Relaxed crystal structures

LiZnSi2P (R3m), relaxed in r2SCAN:
{"group": "R3m", "cell": {"a": 3.922, "c": 19.629}, "sites": [["Zn", "3a", 0, 0, 0], ["Si", "3a", 0, 0, 0.1397], ["Si", "3a", 0, 0, 0.5174], ["P", "3a", 0, 0, 0.6303], ["Li", "3a", 0, 0, 0.7472]]}

LiBeSi2P (P3m1), relaxed in r2SCAN:
{"group": "P3m1", "cell": {"a": 3.771, "c": 6.185}, "sites": [["Be", "1b", "1/3", "2/3", 0], ["Si", "1b", "1/3", "2/3", 0.4005], ["Si", "1c", "2/3", "1/3", 0.5443], ["P", "1c", "2/3", "1/3", 0.9126], ["Li", "1a", 0, 0, 0.1492]]}

NaBeSi2P (P3m1), relaxed in r2SCAN:
{"group": "P3m1", "cell": {"a": 3.751, "c": 7.473}, "sites": [["Be", "1b", "1/3", "2/3", 0], ["Si", "1b", "1/3", "2/3", 0.618], ["Si", "1c", "2/3", "1/3", 0.7341], ["P", "1c", "2/3", "1/3", 1.0453], ["Na", "1a", 0, 0, 0.3196]]}

LiBeGe2P (P3m1), relaxed in r2SCAN:
{"group": "P3m1", "cell": {"a": 3.853, "c": 6.328}, "sites": [["Be", "1b", "1/3", "2/3", 0], ["Ge", "1b", "1/3", "2/3", 0.3953], ["Ge", "1c", "2/3", "1/3", 0.5491], ["P", "1c", "2/3", "1/3", 0.9209], ["Li", "1a", 0, 0, 0.1492]]}
